Relaxed surfaces of BaSr4O5 (R-3m)

Miller indices refer to the conventional cell with roughly a = 3.7 Å, c = 46.4 Å. A slab's termination, or an adsorbate's site, needn't be the most stable one. Unless it was free, the lattice is the bulk crystal's, which may come from another functional.

A (01-12) slab (4 Ba, 20 O and 16 Sr atoms), relaxed in r2SCAN:
40
Lattice="3.6531 0 0 0 15.6197 0 0 0 30.2542" pbc="T T F"
Sr 0 11.721 8.246
O 1.827 10.165 8.922
O 1.827 13.12 9.097
Sr 0 8.539 9.757
Ba 0 14.816 10.23
O 1.827 7.008 10.553
Sr 1.827 11.473 11.192
Sr 0 5.368 11.333
O 1.827 0.472 11.628
O 0 9.785 11.933
O 0 12.94 12.116
O 1.827 3.809 12.174
Sr 0 2.065 12.652
Sr 1.827 8.156 12.802
O 0 6.525 13.534
Ba 1.827 14.378 13.54
Sr 0 10.968 14.331
Sr 1.827 4.897 14.382
O 0 0.294 14.802
O 1.827 9.316 15.044
O 0 3.313 15.21
O 1.827 12.336 15.452
Sr 1.827 1.662 15.923
Sr 0 7.733 15.872
O 1.827 6.104 16.72
Ba 0 13.871 16.714
Sr 0 4.473 17.452
Sr 1.827 10.565 17.602
O 0 8.82 18.08
O 1.827 15.309 18.138
O 1.827 2.844 18.321
O 0 12.158 18.626
Sr 1.827 7.262 18.921
Sr 0 1.156 19.063
O 0 5.621 19.701
Ba 1.827 13.433 20.024
Sr 1.827 4.091 20.498
O 0 15.129 21.158
O 0 2.464 21.332
Sr 1.827 0.909 22.008

A (01-15) slab (8 Ba, 40 O and 32 Sr atoms), relaxed in r2SCAN:
80
Lattice="7.3062 0 0 1.8265 16.3502 0 0 0 27.8611" pbc="T T F"
Ba 3.653 13.88 7.817
Sr 1.817 9.761 8.203
Sr 5.489 9.76 8.202
O 7.306 8.027 8.472
O 3.653 11.417 8.572
O 3.654 8.231 8.771
Sr 1.807 6.309 9.082
Sr 5.5 6.307 9.084
O 2.027 14.513 9.442
O 5.278 14.513 9.442
O 3.649 4.681 9.535
O 7.306 10.776 9.472
O 7.31 4.677 9.584
Sr 1.824 2.905 10.016
Sr 5.482 2.906 10.021
Sr 7.306 15.71 10.401
O 3.672 1.253 10.523
O 7.287 1.252 10.523
Ba 1.811 12.377 10.733
Ba 5.493 12.377 10.733
Sr 3.652 15.832 10.794
Sr 7.306 8.835 11.104
Sr 3.653 8.673 11.209
O 1.813 7.014 11.457
O 5.494 7.012 11.456
Sr 3.651 5.282 12.008
Sr 7.308 5.319 12.036
O 7.305 13.537 12.234
O 1.828 3.555 12.422
O 5.478 3.568 12.428
O 1.867 9.943 12.427
O 5.44 9.941 12.429
O 3.653 13.43 12.423
Sr 3.678 1.801 12.917
Sr 7.283 1.815 12.92
O 1.826 0.059 13.386
O 5.481 0.065 13.488
Sr 1.82 14.657 13.736
Sr 5.486 14.655 13.737
Ba 7.306 11.246 13.91
Ba 3.653 11.252 13.951
Sr 1.833 7.841 14.125
Sr 5.474 7.843 14.124
O 3.652 6.083 14.373
O 7.307 6.089 14.475
Sr 1.85 4.333 14.941
Sr 5.455 4.347 14.944
O 3.655 2.579 15.433
O 7.304 2.592 15.439
O 7.307 9.068 15.438
O 1.786 12.555 15.434
O 5.519 12.557 15.432
O 3.654 8.961 15.627
Sr 1.825 0.829 15.825
Sr 5.482 0.866 15.853
O 1.84 15.483 16.404
O 5.465 15.485 16.405
Sr 7.306 13.825 16.652
Sr 3.653 13.663 16.757
Sr 7.308 6.666 17.067
Ba 1.842 10.121 17.128
Ba 5.466 10.121 17.129
O 1.846 4.895 17.338
O 5.461 4.895 17.338
Sr 3.653 6.788 17.46
Sr 3.651 3.242 17.84
Sr 7.309 3.243 17.846
O 1.822 1.471 18.278
O 5.483 1.467 18.326
O 1.626 7.985 18.42
O 5.681 7.985 18.419
O 3.653 11.722 18.39
Sr 1.846 16.189 18.779
Sr 5.459 16.191 18.777
O 7.306 14.267 19.091
O 7.306 11.081 19.289
O 3.654 14.471 19.389
Sr 1.836 12.737 19.658
Sr 5.471 12.738 19.66
Ba 7.307 8.618 20.044

A (0 1 -1 11) slab (10 Ba, 50 O and 40 Sr atoms), relaxed in r2SCAN:
100
Lattice="7.3062 0 0 1.8265 19.3414 0 0 0 28.4576" pbc="T T F"
Ba 7.318 0.144 7.761
O 1.827 17.321 8.484
O 5.464 16.225 8.9
Sr 1.829 3.364 9.202
Sr 5.478 3.37 9.197
O 7.31 4.932 9.183
O 3.65 4.951 9.196
Sr 1.829 6.918 9.234
Sr 5.48 6.921 9.233
O 3.664 8.6 9.32
O 7.298 8.601 9.326
Sr 1.828 10.474 9.336
Sr 5.483 10.499 9.343
O 3.599 12.196 9.439
O 7.368 12.199 9.423
Sr 1.831 14.062 9.428
O 1.662 0.936 9.525
O 5.658 0.946 9.51
Sr 5.483 14.042 9.482
Ba 3.725 17.424 10.086
Ba 7.218 17.431 10.065
O 3.564 14.706 11.126
O 7.402 14.723 11.095
Sr 3.655 1.252 11.332
Sr 7.302 1.22 11.402
O 1.846 3.197 11.593
O 5.46 3.199 11.589
O 1.822 6.8 11.699
O 5.486 6.797 11.703
Sr 3.653 5.03 11.757
Sr 7.307 5.02 11.752
Sr 3.656 8.663 11.85
O 5.48 10.426 11.829
Sr 7.306 8.662 11.853
O 1.829 10.404 11.85
Sr 3.633 12.299 11.994
Sr 7.329 12.309 11.991
O 1.812 18.182 12.246
O 5.485 18.264 12.177
Ba 5.485 15.585 12.836
Ba 1.819 15.585 12.898
O 1.791 12.874 13.738
O 5.512 12.937 13.678
Sr 3.654 18.739 13.9
Sr 7.3 18.73 13.911
O 3.657 1.32 14.042
O 7.299 1.314 14.072
Sr 1.829 3.055 14.116
Sr 5.475 3.057 14.115
O 3.651 4.931 14.236
O 7.309 4.923 14.221
Sr 1.824 6.799 14.341
Sr 5.484 6.797 14.343
O 3.66 8.54 14.386
O 7.302 8.534 14.415
Sr 5.486 10.466 14.546
Sr 1.826 10.457 14.558
O 3.688 16.322 14.72
O 7.274 16.259 14.78
Ba 3.66 13.611 15.56
Ba 7.301 13.61 15.621
O 3.668 11.013 16.211
O 7.301 10.931 16.281
Sr 1.846 16.896 16.464
Sr 5.457 16.887 16.466
Sr 3.653 1.192 16.604
Sr 7.303 1.192 16.608
O 3.65 18.791 16.607
O 7.306 18.769 16.629
Sr 3.653 4.834 16.706
Sr 7.306 4.824 16.7
O 1.831 3.054 16.758
O 5.473 3.058 16.754
O 1.807 6.657 16.865
O 5.5 6.655 16.869
Sr 3.657 8.635 17.056
Sr 7.304 8.603 17.125
O 1.915 14.49 17.332
O 5.384 14.473 17.363
Ba 1.754 11.772 18.372
Ba 5.568 11.764 18.392
O 1.991 8.918 18.932
O 5.302 8.908 18.948
Sr 3.649 15.133 19.029
Sr 7.303 15.153 18.975
O 1.88 17 19.018
O 5.418 16.996 19.035
O 3.661 1.253 19.132
O 7.295 1.254 19.138
Sr 3.651 18.722 19.122
Sr 7.302 18.696 19.115
Sr 1.824 2.936 19.224
Sr 5.48 2.933 19.225
O 3.65 4.922 19.275
O 7.31 4.903 19.262
Sr 1.824 6.49 19.256
Sr 5.482 6.485 19.261
O 7.321 12.971 19.558
O 3.653 11.874 19.973
Ba 3.641 9.711 20.697

A (01-18) slab (4 Ba, 20 O and 16 Sr atoms), relaxed in r2SCAN:
40
Lattice="3.6531 0 0 0 17.6267 0 0 0 27.6007" pbc="T T F"
O 0 11.669 8.263
Ba 1.827 12.89 9.096
Sr 0 9.548 9.159
O 1.827 7.683 9.426
Sr 0 6.022 9.53
O 1.827 4.123 9.785
Sr 0 2.458 9.921
O 1.827 0.477 10.195
Sr 0 16.547 10.436
O 1.827 10.462 10.752
O 0 14.199 11.196
Sr 1.827 8.213 11.916
O 0 6.309 12.045
Sr 1.827 4.596 12.246
Ba 0 11.593 12.264
O 0 2.706 12.385
Sr 1.827 0.956 12.689
O 0 16.807 12.815
Sr 1.827 14.826 12.897
O 0 9.035 13.555
O 1.827 12.591 14.046
Sr 0 6.8 14.703
O 1.827 4.819 14.786
Sr 0 3.044 14.912
O 1.827 1.293 15.216
Ba 1.827 10.032 15.336
Sr 0 17.03 15.355
O 1.827 15.317 15.555
Sr 0 13.413 15.685
O 1.827 7.426 16.405
O 0 11.164 16.849
Sr 1.827 5.079 17.165
O 0 3.522 17.406
Sr 1.827 1.541 17.679
O 0 17.502 17.816
Sr 1.827 15.603 18.07
O 0 13.943 18.174
Sr 1.827 12.077 18.441
Ba 0 8.736 18.505
O 1.827 9.957 19.338

A (01-12) slab (6 Ba, 30 O and 24 Sr atoms), relaxed in r2SCAN with the first 20 atoms held:
60
Lattice="3.6531 0 0 0 15.6197 0 0 0 36.5235" pbc="T T F"
O 0 3.297 15.248
O 1.827 12.381 15.422
Sr 0 7.718 15.851
Sr 1.827 1.627 16.085
O 1.827 6.101 16.694
Ba 0 13.911 16.694
Sr 1.827 10.575 17.304
Sr 0 4.484 17.538
O 1.827 15.441 17.967
O 0 8.906 18.141
O 1.827 2.869 18.383
O 0 11.954 18.556
Sr 1.827 7.291 18.985
Sr 0 1.2 19.219
O 0 5.674 19.829
Ba 1.827 13.484 19.829
Sr 0 10.148 20.439
Sr 1.827 4.057 20.673
O 0 15.014 21.102
O 1.827 8.478 21.276
Sr 0 11.708 8.22
O 1.827 10.149 8.892
O 1.827 13.106 9.085
Sr 0 8.515 9.74
Ba 0 14.818 10.233
O 1.827 6.997 10.556
Sr 1.827 11.466 11.146
Sr 0 5.348 11.369
O 1.827 0.466 11.613
O 0 9.774 11.907
O 0 12.89 12.131
O 1.827 3.803 12.207
Sr 0 2.067 12.727
Sr 1.827 8.141 12.789
Ba 1.827 14.414 13.533
O 0 6.542 13.557
Sr 0 11.028 14.208
Sr 1.827 4.857 14.44
O 0 0.25 14.817
O 1.827 9.359 15.022
O 0 2.416 21.502
O 1.827 11.525 21.706
Sr 0 6.918 22.083
Sr 1.827 0.747 22.315
O 1.827 5.233 22.966
Ba 0 12.981 22.99
Sr 0 3.635 23.734
Sr 1.827 9.708 23.796
O 0 7.972 24.316
O 1.827 14.505 24.393
O 1.827 2.001 24.616
O 0 11.309 24.91
Sr 1.827 6.427 25.155
Sr 0 0.309 25.378
O 0 4.778 25.967
Ba 1.827 12.577 26.291
Sr 1.827 3.26 26.784
O 0 14.289 27.438
O 0 1.626 27.631
Sr 1.827 0.067 28.304
